Relaxed structures from a DFT study of Si3N4 (P63/m); β-Si3N4-type structure, in tension along [2-1-13]

They can include metastable forms, forms that only their symmetry keeps from distorting, and reference structures, such as a clean host or a free molecule. Many lattices were held, and may come from another functional.

The crystal (Si3N4), relaxed in r2SCAN with its tensile strain held at 1% and its other strains free:
{"group": "P-1", "cell": {"a": 2.904, "b": 7.599, "c": 7.599, "alpha": 119.44, "beta": 90.27, "gamma": 90.28}, "sites": [["N", "2i", 0.247, 0.6681, 0.6994], ["N", "2i", 0.2494, 0.0319, 0.3309], ["N", "2i", 0.2502, 0.6671, 0.3328], ["N", "2i", 0.2534, 0.2975, 0.9693], ["Si", "2i", 0.2483, 0.8238, 0.5925], ["Si", "2i", 0.2488, 0.7711, 0.175], ["Si", "2i", 0.2531, 0.407, 0.231]]}

The crystal (Si3N4), relaxed in r2SCAN with its tensile strain held at 2.5% and its other strains free:
{"group": "P-1", "cell": {"a": 2.904, "b": 7.592, "c": 7.593, "alpha": 118.6, "beta": 90.71, "gamma": 90.69}, "sites": [["N", "2i", 0.2425, 0.6976, 0.6659], ["N", "2i", 0.2481, 0.3317, 0.0328], ["N", "2i", 0.2514, 0.332, 0.6678], ["N", "2i", 0.2584, 0.9701, 0.2953], ["Si", "2i", 0.246, 0.5906, 0.8229], ["Si", "2i", 0.247, 0.1744, 0.7738], ["Si", "2i", 0.2579, 0.2316, 0.4084]]}

The crystal (Si3N4), relaxed in r2SCAN with its tensile strain held at 5% and its other strains free:
{"group": "P-1", "cell": {"a": 2.904, "b": 7.584, "c": 7.585, "alpha": 117.22, "beta": 91.48, "gamma": 91.37}, "sites": [["N", "2i", 0.2344, 0.6951, 0.663], ["N", "2i", 0.2456, 0.3328, 0.034], ["N", "2i", 0.2549, 0.331, 0.6689], ["N", "2i", 0.2659, 0.9713, 0.2921], ["Si", "2i", 0.2426, 0.5876, 0.8215], ["Si", "2i", 0.2446, 0.1735, 0.7776], ["Si", "2i", 0.2662, 0.2321, 0.4103]]}

The crystal (Si3N4), relaxed in r2SCAN with its tensile strain held at 7.5% and its other strains free:
{"group": "P-1", "cell": {"a": 2.904, "b": 7.578, "c": 7.58, "alpha": 115.86, "beta": 92.28, "gamma": 92.07}, "sites": [["N", "2i", 0.2257, 0.6932, 0.6608], ["N", "2i", 0.243, 0.3337, 0.0347], ["N", "2i", 0.2605, 0.3304, 0.6698], ["N", "2i", 0.2729, 0.9724, 0.2895], ["Si", "2i", 0.2395, 0.585, 0.8206], ["Si", "2i", 0.2427, 0.1728, 0.781], ["Si", "2i", 0.2751, 0.2323, 0.4119]]}

The crystal (Si3N4), relaxed in r2SCAN with its tensile strain held at 10% and its other strains free:
{"group": "P-1", "cell": {"a": 2.905, "b": 7.577, "c": 7.578, "alpha": 114.54, "beta": 93.13, "gamma": 92.83}, "sites": [["N", "2i", 0.2162, 0.6924, 0.6595], ["N", "2i", 0.239, 0.3344, 0.035], ["N", "2i", 0.2687, 0.3303, 0.6708], ["N", "2i", 0.279, 0.9733, 0.2874], ["Si", "2i", 0.2377, 0.5831, 0.8202], ["Si", "2i", 0.2417, 0.1721, 0.7836], ["Si", "2i", 0.2843, 0.2321, 0.4132]]}

The crystal (Si3N4), relaxed in r2SCAN with its tensile strain held at 12.5% and its other strains free:
{"group": "P-1", "cell": {"a": 2.904, "b": 7.577, "c": 7.577, "alpha": 113.22, "beta": 93.64, "gamma": 93.98}, "sites": [["N", "2i", 0.2064, 0.6582, 0.6909], ["N", "2i", 0.2357, 0.0349, 0.3353], ["N", "2i", 0.279, 0.6716, 0.3303], ["N", "2i", 0.2852, 0.2859, 0.9742], ["Si", "2i", 0.2355, 0.8202, 0.5809], ["Si", "2i", 0.2406, 0.7858, 0.1717], ["Si", "2i", 0.2938, 0.4142, 0.2321]]}

The crystal (Si3N4), relaxed in r2SCAN with its tensile strain held at 15% and its other strains free:
{"group": "P-1", "cell": {"a": 2.904, "b": 7.571, "c": 7.575, "alpha": 111.85, "beta": 94.52, "gamma": 94.83}, "sites": [["N", "2i", 0.1942, 0.6574, 0.6895], ["N", "2i", 0.2341, 0.0338, 0.3355], ["N", "2i", 0.2901, 0.2851, 0.9758], ["N", "2i", 0.2904, 0.6726, 0.3306], ["Si", "2i", 0.2317, 0.8208, 0.5786], ["Si", "2i", 0.2409, 0.7871, 0.1705], ["Si", "2i", 0.3054, 0.4151, 0.2328]]}

The crystal (Si3N4), relaxed in r2SCAN with its tensile strain held at 17.5% and its other strains free:
{"group": "P-1", "cell": {"a": 2.906, "b": 7.565, "c": 7.571, "alpha": 110.51, "beta": 95.4, "gamma": 95.83}, "sites": [["N", "2i", 0.1811, 0.6576, 0.6884], ["N", "2i", 0.2315, 0.0321, 0.3358], ["N", "2i", 0.2956, 0.2844, 0.9771], ["N", "2i", 0.3057, 0.6731, 0.331], ["Si", "2i", 0.2282, 0.8219, 0.5762], ["Si", "2i", 0.2411, 0.7878, 0.1694], ["Si", "2i", 0.318, 0.4155, 0.2334]]}

The crystal (Si3N4), relaxed in r2SCAN with its tensile strain held at 20.31% and its other strains free:
{"group": "P-1", "cell": {"a": 2.9, "b": 7.512, "c": 7.555, "alpha": 108.85, "beta": 96.8, "gamma": 97.19}, "sites": [["N", "2i", 0.1599, 0.6607, 0.685], ["N", "2i", 0.2297, 0.0261, 0.339], ["N", "2i", 0.3004, 0.2839, 0.9803], ["N", "2i", 0.3368, 0.6721, 0.3304], ["Si", "2i", 0.2187, 0.8253, 0.5683], ["Si", "2i", 0.2465, 0.7871, 0.1667], ["Si", "2i", 0.338, 0.4133, 0.2353]]}

The crystal (Si3N4), relaxed in r2SCAN with its tensile strain held at 20% and its other strains free:
{"group": "P-1", "cell": {"a": 2.901, "b": 7.506, "c": 7.555, "alpha": 108.99, "beta": 96.65, "gamma": 97.12}, "sites": [["N", "2i", 0.1623, 0.6611, 0.6852], ["N", "2i", 0.229, 0.0259, 0.3394], ["N", "2i", 0.2999, 0.2838, 0.9802], ["N", "2i", 0.3347, 0.672, 0.3305], ["Si", "2i", 0.22, 0.8254, 0.5681], ["Si", "2i", 0.2461, 0.7871, 0.1668], ["Si", "2i", 0.3361, 0.4129, 0.2353]]}

The crystal (Si3N4), relaxed in r2SCAN with its tensile strain held at 19.24% and its other strains free:
{"group": "P-1", "cell": {"a": 2.903, "b": 7.543, "c": 7.564, "alpha": 109.52, "beta": 96.24, "gamma": 96.57}, "sites": [["N", "2i", 0.1692, 0.6588, 0.6869], ["N", "2i", 0.2306, 0.0292, 0.3371], ["N", "2i", 0.2988, 0.2843, 0.9786], ["N", "2i", 0.3221, 0.6729, 0.3311], ["Si", "2i", 0.2233, 0.8236, 0.5727], ["Si", "2i", 0.2436, 0.7876, 0.1682], ["Si", "2i", 0.3291, 0.4148, 0.2341]]}

The crystal (Si3N4), relaxed in PBEsol with its tensile strain held at 1% and its other strains free:
{"group": "P-1", "cell": {"a": 2.911, "b": 7.623, "c": 7.623, "alpha": 119.44, "beta": 90.28, "gamma": 90.29}, "sites": [["N", "2i", 0.247, 0.6684, 0.6981], ["N", "2i", 0.2493, 0.0303, 0.3307], ["N", "2i", 0.2502, 0.6671, 0.3327], ["N", "2i", 0.2535, 0.2988, 0.9709], ["Si", "2i", 0.2482, 0.8253, 0.5921], ["Si", "2i", 0.2487, 0.7695, 0.1735], ["Si", "2i", 0.2532, 0.4073, 0.2329]]}

The crystal (Si3N4), relaxed in PBEsol with its tensile strain held at 2.5% and its other strains free:
{"group": "P-1", "cell": {"a": 2.91, "b": 7.616, "c": 7.617, "alpha": 118.6, "beta": 90.69, "gamma": 90.74}, "sites": [["N", "2i", 0.2421, 0.6663, 0.6962], ["N", "2i", 0.2481, 0.0312, 0.3317], ["N", "2i", 0.2515, 0.6677, 0.3318], ["N", "2i", 0.2587, 0.2964, 0.9716], ["Si", "2i", 0.2457, 0.8243, 0.59], ["Si", "2i", 0.2469, 0.7722, 0.173], ["Si", "2i", 0.2583, 0.4086, 0.2332]]}

The crystal (Si3N4), relaxed in PBEsol with its tensile strain held at 5% and its other strains free:
{"group": "P-1", "cell": {"a": 2.909, "b": 7.606, "c": 7.607, "alpha": 117.23, "beta": 91.53, "gamma": 91.41}, "sites": [["N", "2i", 0.2334, 0.6937, 0.6635], ["N", "2i", 0.2454, 0.3331, 0.0324], ["N", "2i", 0.2555, 0.3307, 0.6685], ["N", "2i", 0.2669, 0.9726, 0.2929], ["Si", "2i", 0.242, 0.5867, 0.8228], ["Si", "2i", 0.2443, 0.1724, 0.7763], ["Si", "2i", 0.2673, 0.2335, 0.4103]]}

The crystal (Si3N4), relaxed in PBEsol with its tensile strain held at 7.5% and its other strains free:
{"group": "P-1", "cell": {"a": 2.909, "b": 7.599, "c": 7.6, "alpha": 115.87, "beta": 92.12, "gamma": 92.39}, "sites": [["N", "2i", 0.2238, 0.6615, 0.6919], ["N", "2i", 0.2425, 0.0331, 0.3342], ["N", "2i", 0.262, 0.6692, 0.33], ["N", "2i", 0.2742, 0.2901, 0.9736], ["Si", "2i", 0.2385, 0.822, 0.5839], ["Si", "2i", 0.2426, 0.7797, 0.1718], ["Si", "2i", 0.2771, 0.4116, 0.2335]]}

The crystal (Si3N4), relaxed in PBEsol with its tensile strain held at 10% and its other strains free:
{"group": "P-1", "cell": {"a": 2.909, "b": 7.592, "c": 7.595, "alpha": 114.53, "beta": 92.95, "gamma": 93.23}, "sites": [["N", "2i", 0.2131, 0.6604, 0.691], ["N", "2i", 0.2389, 0.0332, 0.3351], ["N", "2i", 0.271, 0.67, 0.3298], ["N", "2i", 0.2813, 0.288, 0.9746], ["Si", "2i", 0.2359, 0.8216, 0.5814], ["Si", "2i", 0.2412, 0.7824, 0.1712], ["Si", "2i", 0.2875, 0.4127, 0.2334]]}

The crystal (Si3N4), relaxed in PBEsol with its tensile strain held at 12.5% and its other strains free:
{"group": "P-1", "cell": {"a": 2.908, "b": 7.581, "c": 7.593, "alpha": 113.17, "beta": 93.76, "gamma": 94.17}, "sites": [["N", "2i", 0.2012, 0.6598, 0.6898], ["N", "2i", 0.2361, 0.0326, 0.3361], ["N", "2i", 0.2831, 0.6708, 0.3299], ["N", "2i", 0.2879, 0.2866, 0.9758], ["Si", "2i", 0.2322, 0.8218, 0.5787], ["Si", "2i", 0.2404, 0.7844, 0.1704], ["Si", "2i", 0.2992, 0.4134, 0.2334]]}

The crystal (Si3N4), relaxed in PBEsol with its tensile strain held at 15% and its other strains free:
{"group": "P-1", "cell": {"a": 2.906, "b": 7.565, "c": 7.588, "alpha": 111.8, "beta": 94.72, "gamma": 95.13}, "sites": [["N", "2i", 0.1876, 0.6598, 0.6882], ["N", "2i", 0.2337, 0.0309, 0.337], ["N", "2i", 0.2941, 0.2858, 0.9773], ["N", "2i", 0.2984, 0.6714, 0.33], ["Si", "2i", 0.2277, 0.8227, 0.5754], ["Si", "2i", 0.2408, 0.7856, 0.1692], ["Si", "2i", 0.3123, 0.4138, 0.234]]}

The crystal (Si3N4), relaxed in PBEsol with its tensile strain held at 17.5% and its other strains free:
{"group": "P-1", "cell": {"a": 2.902, "b": 7.502, "c": 7.569, "alpha": 110.27, "beta": 95.86, "gamma": 96.49}, "sites": [["N", "2i", 0.1691, 0.6636, 0.6855], ["N", "2i", 0.2296, 0.0249, 0.3407], ["N", "2i", 0.2999, 0.2846, 0.9801], ["N", "2i", 0.3266, 0.6701, 0.3295], ["Si", "2i", 0.2204, 0.8262, 0.5672], ["Si", "2i", 0.244, 0.7851, 0.1668], ["Si", "2i", 0.3307, 0.4111, 0.2357]]}

The crystal (Si3N4), relaxed in PBEsol with its tensile strain held at 16.25% and its other strains free:
{"group": "P-1", "cell": {"a": 2.904, "b": 7.538, "c": 7.578, "alpha": 111.07, "beta": 95.27, "gamma": 95.82}, "sites": [["N", "2i", 0.1782, 0.6614, 0.6872], ["N", "2i", 0.231, 0.0284, 0.3386], ["N", "2i", 0.2975, 0.285, 0.9785], ["N", "2i", 0.3125, 0.6708, 0.3298], ["Si", "2i", 0.2246, 0.8241, 0.5717], ["Si", "2i", 0.2419, 0.7856, 0.1683], ["Si", "2i", 0.3216, 0.4125, 0.2344]]}

The crystal (Si3N4), relaxed in PBEsol with its tensile strain held at 16.88% and its other strains free:
{"group": "P-1", "cell": {"a": 2.904, "b": 7.527, "c": 7.576, "alpha": 110.7, "beta": 95.57, "gamma": 96.1}, "sites": [["N", "2i", 0.1741, 0.6621, 0.6866], ["N", "2i", 0.2306, 0.0271, 0.3393], ["N", "2i", 0.2986, 0.2849, 0.9791], ["N", "2i", 0.3181, 0.6707, 0.3298], ["Si", "2i", 0.2228, 0.8249, 0.5702], ["Si", "2i", 0.2428, 0.7856, 0.1677], ["Si", "2i", 0.3256, 0.4122, 0.2349]]}

The crystal (Si3N4), relaxed in RPBE with its tensile strain held at 1% and its other strains free:
{"group": "P-1", "cell": {"a": 2.938, "b": 7.692, "c": 7.692, "alpha": 119.44, "beta": 90.28, "gamma": 90.27}, "sites": [["N", "2i", 0.2471, 0.7001, 0.6686], ["N", "2i", 0.2494, 0.3306, 0.0321], ["N", "2i", 0.2502, 0.3328, 0.6671], ["N", "2i", 0.2533, 0.9691, 0.297], ["Si", "2i", 0.2483, 0.5926, 0.8237], ["Si", "2i", 0.2488, 0.1752, 0.7714], ["Si", "2i", 0.253, 0.2308, 0.4069]]}

The crystal (Si3N4), relaxed in RPBE with its tensile strain held at 2.5% and its other strains free:
{"group": "P-1", "cell": {"a": 2.937, "b": 7.686, "c": 7.687, "alpha": 118.61, "beta": 90.71, "gamma": 90.67}, "sites": [["N", "2i", 0.2425, 0.6982, 0.6665], ["N", "2i", 0.2482, 0.3315, 0.0329], ["N", "2i", 0.2513, 0.332, 0.6677], ["N", "2i", 0.258, 0.9698, 0.2948], ["Si", "2i", 0.2461, 0.5906, 0.8228], ["Si", "2i", 0.2472, 0.1747, 0.7739], ["Si", "2i", 0.2579, 0.2313, 0.4082]]}

The crystal (Si3N4), relaxed in RPBE with its tensile strain held at 5% and its other strains free:
{"group": "P-1", "cell": {"a": 2.937, "b": 7.68, "c": 7.68, "alpha": 117.24, "beta": 91.47, "gamma": 91.36}, "sites": [["N", "2i", 0.2345, 0.6959, 0.6638], ["N", "2i", 0.2459, 0.3327, 0.034], ["N", "2i", 0.2548, 0.3311, 0.6686], ["N", "2i", 0.2656, 0.9709, 0.2915], ["Si", "2i", 0.2426, 0.5877, 0.8215], ["Si", "2i", 0.2446, 0.1739, 0.7776], ["Si", "2i", 0.2661, 0.2316, 0.4099]]}

The crystal (Si3N4), relaxed in RPBE with its tensile strain held at 7.5% and its other strains free:
{"group": "P-1", "cell": {"a": 2.938, "b": 7.675, "c": 7.677, "alpha": 115.89, "beta": 92.05, "gamma": 92.29}, "sites": [["N", "2i", 0.2259, 0.6618, 0.6943], ["N", "2i", 0.2433, 0.0346, 0.3335], ["N", "2i", 0.2605, 0.6695, 0.3306], ["N", "2i", 0.2722, 0.2889, 0.9719], ["Si", "2i", 0.2394, 0.8208, 0.5851], ["Si", "2i", 0.243, 0.7805, 0.1732], ["Si", "2i", 0.2749, 0.4112, 0.2316]]}

The crystal (Si3N4), relaxed in RPBE with its tensile strain held at 10% and its other strains free:
{"group": "P-1", "cell": {"a": 2.939, "b": 7.672, "c": 7.675, "alpha": 114.56, "beta": 92.83, "gamma": 93.09}, "sites": [["N", "2i", 0.2162, 0.6605, 0.6933], ["N", "2i", 0.24, 0.0348, 0.3343], ["N", "2i", 0.2685, 0.6703, 0.3304], ["N", "2i", 0.2788, 0.2869, 0.9729], ["Si", "2i", 0.2373, 0.8205, 0.583], ["Si", "2i", 0.2415, 0.7831, 0.1726], ["Si", "2i", 0.2842, 0.4123, 0.2316]]}

The crystal (Si3N4), relaxed in RPBE with its tensile strain held at 12.5% and its other strains free:
{"group": "P-1", "cell": {"a": 2.939, "b": 7.67, "c": 7.676, "alpha": 113.22, "beta": 93.61, "gamma": 93.94}, "sites": [["N", "2i", 0.206, 0.6595, 0.692], ["N", "2i", 0.2374, 0.0345, 0.3351], ["N", "2i", 0.2786, 0.671, 0.3304], ["N", "2i", 0.2846, 0.2855, 0.9739], ["Si", "2i", 0.2347, 0.8206, 0.5808], ["Si", "2i", 0.2404, 0.7851, 0.172], ["Si", "2i", 0.2941, 0.4131, 0.2316]]}

The crystal (Si3N4), relaxed in RPBE with its tensile strain held at 15% and its other strains free:
{"group": "P-1", "cell": {"a": 2.939, "b": 7.665, "c": 7.677, "alpha": 111.89, "beta": 94.47, "gamma": 94.82}, "sites": [["N", "2i", 0.1946, 0.659, 0.6908], ["N", "2i", 0.2349, 0.0334, 0.3358], ["N", "2i", 0.2898, 0.2846, 0.9751], ["N", "2i", 0.2912, 0.6718, 0.3307], ["Si", "2i", 0.2318, 0.8212, 0.5784], ["Si", "2i", 0.2404, 0.7863, 0.1711], ["Si", "2i", 0.3049, 0.4137, 0.2319]]}

The crystal (Si3N4), relaxed in RPBE with its tensile strain held at 17.5% and its other strains free:
{"group": "P-1", "cell": {"a": 2.938, "b": 7.662, "c": 7.679, "alpha": 110.58, "beta": 95.32, "gamma": 95.84}, "sites": [["N", "2i", 0.1823, 0.6593, 0.6898], ["N", "2i", 0.2325, 0.0315, 0.3364], ["N", "2i", 0.2947, 0.2843, 0.9763], ["N", "2i", 0.3069, 0.6723, 0.3315], ["Si", "2i", 0.2282, 0.8227, 0.5763], ["Si", "2i", 0.2408, 0.7868, 0.1704], ["Si", "2i", 0.317, 0.4138, 0.2321]]}

The crystal (Si3N4), relaxed in RPBE with its tensile strain held at 20% and its other strains free:
{"group": "P-1", "cell": {"a": 2.934, "b": 7.594, "c": 7.66, "alpha": 109.03, "beta": 96.68, "gamma": 97.06}, "sites": [["N", "2i", 0.1619, 0.6627, 0.6862], ["N", "2i", 0.2305, 0.0255, 0.3398], ["N", "2i", 0.2994, 0.2832, 0.9796], ["N", "2i", 0.3366, 0.6708, 0.33], ["Si", "2i", 0.2188, 0.8259, 0.5674], ["Si", "2i", 0.2461, 0.786, 0.1673], ["Si", "2i", 0.3363, 0.4111, 0.2343]]}

The crystal (Si3N4), relaxed in RPBE with its tensile strain held at 18.75% and its other strains free:
{"group": "P-1", "cell": {"a": 2.937, "b": 7.631, "c": 7.669, "alpha": 109.82, "beta": 96.0, "gamma": 96.41}, "sites": [["N", "2i", 0.1726, 0.6609, 0.6883], ["N", "2i", 0.2316, 0.0288, 0.3379], ["N", "2i", 0.2971, 0.2837, 0.9778], ["N", "2i", 0.3205, 0.6718, 0.3309], ["Si", "2i", 0.2239, 0.8242, 0.5723], ["Si", "2i", 0.2432, 0.7866, 0.169], ["Si", "2i", 0.326, 0.4127, 0.2331]]}

The crystal (Si3N4), relaxed in RPBE with its tensile strain held at 20% and its other strains free:
{"group": "P-1", "cell": {"a": 2.937, "b": 7.27, "c": 7.561, "alpha": 107.31, "beta": 96.63, "gamma": 98.97}, "sites": [["N", "2i", 0.1617, 0.6884, 0.6772], ["N", "2i", 0.2114, 0.9929, 0.3569], ["N", "2i", 0.2851, 0.2768, 0.9901], ["N", "2i", 0.3786, 0.6547, 0.3197], ["Si", "2i", 0.2224, 0.84, 0.5305], ["Si", "2i", 0.2637, 0.7749, 0.155], ["Si", "2i", 0.3449, 0.3915, 0.2437]]}

The crystal (Si3N4), relaxed in RPBE with its tensile strain held at 19.69% and its other strains free:
{"group": "P-1", "cell": {"a": 2.936, "b": 7.58, "c": 7.652, "alpha": 109.07, "beta": 96.4, "gamma": 97.08}, "sites": [["N", "2i", 0.1661, 0.6642, 0.6862], ["N", "2i", 0.2292, 0.0241, 0.3411], ["N", "2i", 0.2982, 0.2829, 0.9799], ["N", "2i", 0.3342, 0.6702, 0.3297], ["Si", "2i", 0.2212, 0.8271, 0.5663], ["Si", "2i", 0.2453, 0.7855, 0.1669], ["Si", "2i", 0.3332, 0.4101, 0.2347]]}

The crystal (Si3N4), relaxed in RPBE with its tensile strain held at 19.38% and its other strains free:
{"group": "P-1", "cell": {"a": 2.936, "b": 7.607, "c": 7.66, "alpha": 109.37, "beta": 96.28, "gamma": 96.79}, "sites": [["N", "2i", 0.1682, 0.6624, 0.6872], ["N", "2i", 0.2307, 0.0264, 0.3394], ["N", "2i", 0.2979, 0.2833, 0.9788], ["N", "2i", 0.3289, 0.6712, 0.3305], ["Si", "2i", 0.2219, 0.8256, 0.5693], ["Si", "2i", 0.2445, 0.7862, 0.168], ["Si", "2i", 0.3306, 0.4115, 0.2338]]}
